Relaxed point defects in TaPO5 (P4/n)

Each is one defect in a periodic cell, named by the atoms that it adds and removes. Nearby atoms may have rearranged, and its site needn't be the most stable one. Unless it was free, the lattice is the bulk crystal's, which may come from another functional.

F in place of one O atom (FO59P12Ta12, atomic moments summing to 0.8 μB), loosely relaxed in r2SCAN:
84
Lattice="-6.4462 6.4462 3.998 -6.4462 -6.4462 3.998 6.4462 0 7.9961" pbc="T T T"
P -1.604 1.609 2.013
O -3.586 -1.563 2.874
O -1.528 0.356 2.877
O -4.838 -4.838 3.092
Ta -1.615 -1.617 3.07
O -4.835 1.608 3.096
Ta -4.833 -4.838 4.886
O -1.612 -1.624 4.889
Ta -4.841 1.609 4.969
O -4.913 -0.389 5.113
O 1.533 -0.383 5.121
O -2.867 1.529 5.129
O -6.814 1.69 5.119
O -0.365 1.688 5.126
O -4.76 3.606 5.11
O -6.787 -4.753 5.159
O -4.752 -2.89 5.166
Ta 1.614 1.609 5.257
P -4.835 -1.616 6.004
P 1.612 -1.63 5.99
P -8.065 1.608 5.989
P -1.618 1.608 5.996
P -4.836 4.832 6.003
O -8.14 -3.586 6.876
O -1.689 -3.59 6.865
O -6.088 -1.689 6.87
O 0.363 -1.713 6.862
O 2.864 -1.557 6.858
O -10.031 -1.503 6.868
O -3.583 -1.532 6.871
O -7.981 0.362 6.86
O -1.532 0.358 6.863
O 4.925 0.36 6.861
O -8.146 2.854 6.86
O -1.69 2.858 6.864
O -6.087 4.744 6.871
O -3.582 4.907 6.868
Ta -8.062 -1.612 7.067
Ta -1.609 -1.616 7.067
O -4.844 1.609 7.077
O 1.614 1.612 7.108
Ta -1.609 4.831 7.067
F -4.83 -4.838 7.162
O -8.057 -1.609 8.887
O -1.606 -1.618 8.886
Ta -4.843 1.609 8.915
O -1.607 4.832 8.886
O -2.855 -4.916 9.126
O -0.357 -4.755 9.113
O 1.693 -2.887 9.129
O -4.759 -2.846 9.117
O -4.916 -0.356 9.113
O 1.538 -0.405 9.109
O -9.323 1.525 9.146
O -2.869 1.532 9.117
O 3.602 1.527 9.129
Ta 1.615 1.609 9.093
O -6.819 1.685 9.112
O -0.368 1.69 9.121
O -4.76 3.574 9.111
O 1.693 3.623 9.11
O -11.366 -0.339 9.165
P -1.598 -4.837 9.991
P -4.834 -1.599 9.989
P 1.612 -1.631 9.993
P -8.058 1.607 9.998
P -1.62 1.609 9.988
O -1.68 -3.591 10.863
O -6.083 -1.673 10.861
O 0.363 -1.717 10.867
O -3.581 -1.52 10.855
O -7.974 0.359 10.864
O -1.536 0.359 10.855
O -1.694 2.857 10.86
O 0.364 4.777 10.87
Ta -1.608 -1.614 11.064
O -4.843 1.612 11.067
Ta -1.609 4.83 11.064
O -1.611 -1.615 12.883
Ta -4.834 1.609 12.885
O -1.611 4.832 12.884
O -4.921 -0.342 13.125
O -2.865 1.525 13.111
P -4.835 -1.596 13.99

F in place of one O atom (FO59P12Ta12, charge +1), loosely relaxed in r2SCAN:
84
Lattice="-6.4462 6.4462 3.998 -6.4462 -6.4462 3.998 6.4462 0 7.9961" pbc="T T T"
P -1.596 1.643 1.968
O -1.552 0.397 2.843
O -3.588 -1.511 2.858
Ta -1.629 -1.575 3.077
Ta -4.834 1.679 4.785
O -1.64 -1.58 4.891
Ta -4.834 -4.853 4.954
O -6.8 -4.779 5.077
F -4.713 -2.992 5.099
O 1.529 -0.38 5.117
O -4.91 -0.261 5.107
O -2.878 1.546 5.105
O -6.788 1.736 5.146
O -0.366 1.722 5.088
O -4.742 3.563 5.243
P 1.602 -1.645 5.961
P -1.612 1.626 5.966
P -8.063 1.66 5.985
P -4.84 4.865 6.04
P -4.86 -0.578 6.612
O -1.767 -3.569 6.829
O -8.037 -3.544 6.832
O 0.354 -1.74 6.827
O 2.851 -1.606 6.83
O 4.876 0.347 6.843
O -8.053 0.4 6.836
O -1.489 0.379 6.829
O -1.736 2.865 6.843
O -10.032 -1.583 6.853
O -8.14 2.894 6.871
O -6.097 4.803 6.894
O -3.594 4.974 6.905
O -4.844 -4.883 7.047
O -6.072 -1.392 7.01
O -3.587 -1.307 6.975
O 1.619 1.608 7.031
Ta -8.057 -1.576 7.069
Ta -1.619 -1.596 7.061
O -11.269 1.572 7.057
Ta -1.62 4.834 7.07
O -4.865 0.905 7.183
Ta 1.617 1.615 8.844
Ta -4.842 -4.855 8.882
O -8.096 -1.595 8.89
O -1.581 -1.615 8.879
O -1.617 4.829 8.884
O -2.866 -4.904 9.093
O -0.357 -4.793 9.109
O -4.754 -2.886 9.108
O 1.667 -2.862 9.138
O -11.366 -0.393 9.097
O 1.556 -0.354 9.091
O -9.309 1.467 9.107
O -2.87 1.539 9.118
O -0.36 1.647 9.073
O 3.586 1.603 9.112
O -6.807 1.702 9.135
O -4.773 3.536 9.071
O 1.652 3.576 9.102
Ta -4.839 1.566 9.236
O -4.904 -0.401 9.314
P -1.622 -4.849 9.973
P 1.614 -1.588 9.986
P -8.079 1.608 9.991
P -1.591 1.595 9.968
P -4.828 -1.716 10.081
O -1.648 -3.601 10.843
O -1.553 0.347 10.841
O -1.64 2.845 10.835
O -6.093 -1.817 10.917
O -3.569 -1.67 10.93
O 0.377 -1.652 10.866
O -7.941 0.368 10.869
O 0.364 4.769 10.854
O 1.592 1.656 11.005
Ta -1.584 -1.631 11.08
O -4.833 1.61 11.104
Ta -1.616 4.822 11.054
O -1.569 -1.6 12.895
O -1.618 4.832 12.871
O -4.877 -0.364 13.113
Ta -4.833 1.614 13.081
O -2.856 1.608 13.084
P -4.836 -1.627 13.979

F in place of one O atom (FO59P12Ta12, charge -1), loosely relaxed in r2SCAN:
84
Lattice="-6.4462 6.4462 3.998 -6.4462 -6.4462 3.998 6.4462 0 7.9961" pbc="T T T"
P -1.593 1.625 1.985
O -1.485 0.363 2.835
O -3.573 -1.486 2.88
O -4.842 -4.881 3.076
Ta -1.61 -1.613 3.067
O -4.861 1.577 3.069
Ta -4.822 -4.804 4.891
O -1.598 -1.615 4.878
Ta -4.839 1.745 4.899
F -4.661 -2.948 5.035
O -4.744 3.716 4.966
O -6.799 -4.701 5.112
O 1.568 -0.388 5.117
O -2.848 1.592 5.051
O -0.356 1.664 5.14
O -6.833 1.815 5.079
O -4.918 -0.118 5.43
P 1.598 -1.662 5.976
P -8.062 1.641 5.961
P -1.633 1.596 5.968
P -4.85 4.864 5.96
O -1.638 -3.626 6.797
O 0.349 -1.672 6.848
O -10.025 -1.459 6.828
O -1.602 0.333 6.818
O 4.881 0.337 6.849
O -7.924 0.374 6.797
O -6.095 4.711 6.827
O -3.605 4.917 6.836
O -8.135 -3.578 6.865
O 2.844 -1.584 6.865
P -4.865 -0.661 6.906
O -1.729 2.826 6.865
O -8.19 2.862 6.87
O -6.088 -1.646 6.993
O -3.571 -1.549 6.977
O -4.81 2.074 6.993
O -4.828 -4.821 7.11
Ta -1.64 -1.655 7.066
Ta -8.027 -1.61 7.065
O 1.624 1.607 7.112
Ta -1.639 4.794 7.057
Ta -4.842 1.51 8.762
Ta -4.831 -4.854 8.92
O -1.565 -1.662 8.898
O -8.09 -1.615 8.897
Ta 1.611 1.6 8.936
O -1.683 4.825 8.876
O -2.886 1.483 9.047
O -6.795 1.602 9.04
O -2.853 -4.876 9.124
O -0.363 -4.814 9.086
O 1.55 -0.374 9.107
O -9.289 1.453 9.11
O 3.595 1.534 9.125
O -0.383 1.615 9.096
O -4.787 3.532 9.124
O -4.785 -2.875 9.164
O 1.671 -2.862 9.18
O -11.416 -0.308 9.152
O 1.684 3.562 9.179
O -4.913 -0.368 9.534
P -1.648 1.565 9.944
P -1.593 -4.858 9.98
P 1.621 -1.593 10.017
P -8.027 1.553 9.95
P -4.842 -1.728 10.171
O -7.916 0.32 10.844
O -1.621 0.325 10.833
O -1.714 2.831 10.789
O 0.341 4.808 10.818
O -1.582 -3.62 10.865
O 0.389 -1.623 10.912
O -6.113 -1.891 10.998
O -3.559 -1.768 10.993
Ta -1.638 4.807 11.038
Ta -1.583 -1.653 11.083
O -4.831 1.703 11.074
O -1.567 -1.638 12.898
Ta -4.835 1.618 12.87
O -1.628 4.799 12.858
O -4.91 -0.373 13.043
O -2.865 1.537 13.094
P -4.833 -1.583 13.973

F in place of one O atom (FO59P12Ta12, charge +1), loosely relaxed in HSE06:
84
Lattice="-6.4462 6.4462 3.998 -6.4462 -6.4462 3.998 6.4462 0 7.9961" pbc="T T T"
P -1.599 1.61 2.011
O -3.582 -1.556 2.855
O -1.541 0.356 2.863
O -4.837 -4.833 3.087
Ta -1.61 -1.618 3.059
O -4.832 1.612 3.106
Ta -4.832 -4.836 4.862
O -1.613 -1.618 4.864
Ta -4.841 1.611 4.966
O -4.899 -0.36 5.126
O -2.872 1.544 5.127
O -6.801 1.671 5.122
O -4.774 3.582 5.128
O -6.781 -4.77 5.161
O -4.771 -2.888 5.163
O 1.544 -0.351 5.152
Ta 1.615 1.61 5.242
O -0.35 1.669 5.155
P -4.836 -1.613 5.997
P 1.61 -1.627 5.998
P -8.065 1.609 5.978
P -1.626 1.609 6.001
P -4.837 4.837 5.995
O -1.676 -3.584 6.843
O -7.997 0.36 6.84
O -8.129 2.862 6.836
O -1.681 2.866 6.849
O -8.123 -3.58 6.86
O -6.09 -1.669 6.853
O 0.357 -1.678 6.855
O -10.029 -1.529 6.853
O -3.584 -1.542 6.856
O 2.864 -1.549 6.852
O -1.552 0.356 6.855
O 4.918 0.359 6.855
O -6.089 4.766 6.854
O -3.584 4.903 6.852
Ta -8.057 -1.606 7.057
Ta -1.616 -1.619 7.056
O -4.839 1.613 7.088
O 1.617 1.611 7.134
Ta -1.616 4.84 7.055
F -4.827 -4.836 7.224
O -8.058 -1.606 8.862
O -1.614 -1.62 8.861
Ta -4.843 1.611 8.909
O -1.614 4.839 8.86
O -0.352 -4.773 9.112
O 1.675 -2.869 9.118
O -4.905 -0.354 9.118
O 1.552 -0.351 9.143
O -9.334 1.539 9.149
O -2.87 1.544 9.113
O 3.585 1.544 9.142
Ta 1.617 1.611 9.081
O -6.812 1.669 9.112
O -0.347 1.671 9.136
O -4.776 3.576 9.123
O 1.681 3.574 9.148
O -2.87 -4.903 9.155
O -4.774 -2.873 9.156
O -11.353 -0.338 9.153
P -1.587 -4.836 9.993
P -4.837 -1.592 9.997
P 1.614 -1.625 9.99
P -8.058 1.608 9.986
P -1.622 1.609 9.982
O -1.659 -3.584 10.85
O 0.361 -1.68 10.848
O -7.988 0.359 10.849
O -1.547 0.357 10.839
O -1.678 2.865 10.835
O 0.36 4.779 10.847
O -6.088 -1.666 10.854
O -3.581 -1.537 10.851
Ta -1.609 -1.61 11.052
O -4.839 1.611 11.077
Ta -1.609 4.832 11.052
O -1.612 -1.617 12.857
Ta -4.831 1.611 12.878
O -1.61 4.834 12.857
O -4.903 -0.355 13.113
O -2.868 1.542 13.105
P -4.833 -1.596 13.989

F in place of one O atom (FO59P12Ta12, atomic moments summing to 0.8 μB), loosely relaxed in HSE06:
84
Lattice="-6.4462 6.4462 3.998 -6.4462 -6.4462 3.998 6.4462 0 7.9961" pbc="T T T"
P -1.604 1.607 2.012
O -3.584 -1.567 2.867
O -1.538 0.353 2.87
O -4.834 -4.836 3.115
Ta -1.618 -1.617 3.063
O -4.833 1.61 3.136
Ta -4.832 -4.838 4.895
O -1.616 -1.62 4.87
Ta -4.84 1.608 4.97
O -4.904 -0.375 5.127
O 1.54 -0.38 5.121
O -2.872 1.536 5.139
O -6.805 1.673 5.133
O -0.362 1.672 5.135
O -4.769 3.592 5.129
O -6.784 -4.77 5.166
O -4.764 -2.89 5.178
Ta 1.614 1.608 5.264
P -4.836 -1.612 6.006
P 1.611 -1.625 5.989
P -8.063 1.605 5.991
P -1.618 1.606 5.997
P -4.837 4.831 6.005
O 0.357 -1.696 6.849
O 2.868 -1.56 6.846
O -8.132 2.858 6.848
O -8.129 -3.583 6.863
O -1.679 -3.585 6.85
O -6.094 -1.671 6.859
O -10.03 -1.512 6.863
O -3.579 -1.535 6.862
O -7.988 0.358 6.854
O -1.541 0.354 6.857
O 4.911 0.357 6.855
O -1.678 2.862 6.852
O -6.093 4.755 6.859
O -3.579 4.896 6.86
Ta -8.065 -1.612 7.061
Ta -1.609 -1.616 7.06
O -4.84 1.61 7.106
O 1.615 1.609 7.098
Ta -1.609 4.833 7.06
F -4.824 -4.839 7.17
O -8.061 -1.61 8.868
O -1.609 -1.618 8.865
Ta -4.841 1.609 8.922
O -1.609 4.831 8.866
O -2.859 -4.908 9.133
O -0.352 -4.769 9.125
O 1.683 -2.894 9.148
O -4.772 -2.848 9.124
O 1.545 -0.408 9.107
O -4.909 -0.349 9.125
O -9.324 1.533 9.15
O -2.872 1.538 9.128
O 3.596 1.532 9.14
Ta 1.615 1.609 9.097
O -6.813 1.671 9.123
O -0.361 1.676 9.136
O -4.772 3.567 9.127
O 1.684 3.628 9.112
O -11.353 -0.341 9.169
P -1.598 -4.838 9.991
P -4.834 -1.6 9.988
P 1.61 -1.626 9.991
P -8.058 1.606 9.996
P -1.618 1.607 9.99
O -6.088 -1.661 10.849
O -3.578 -1.526 10.844
O -1.681 2.861 10.85
O -1.674 -3.586 10.851
O 0.357 -1.7 10.858
O -7.985 0.356 10.856
O -1.544 0.355 10.851
O 0.358 4.788 10.859
Ta -1.608 -1.614 11.058
O -4.84 1.61 11.09
Ta -1.608 4.831 11.058
O -1.614 -1.617 12.865
Ta -4.832 1.609 12.893
O -1.614 4.831 12.865
O -4.911 -0.335 13.139
O -2.865 1.531 13.119
P -4.835 -1.598 13.989
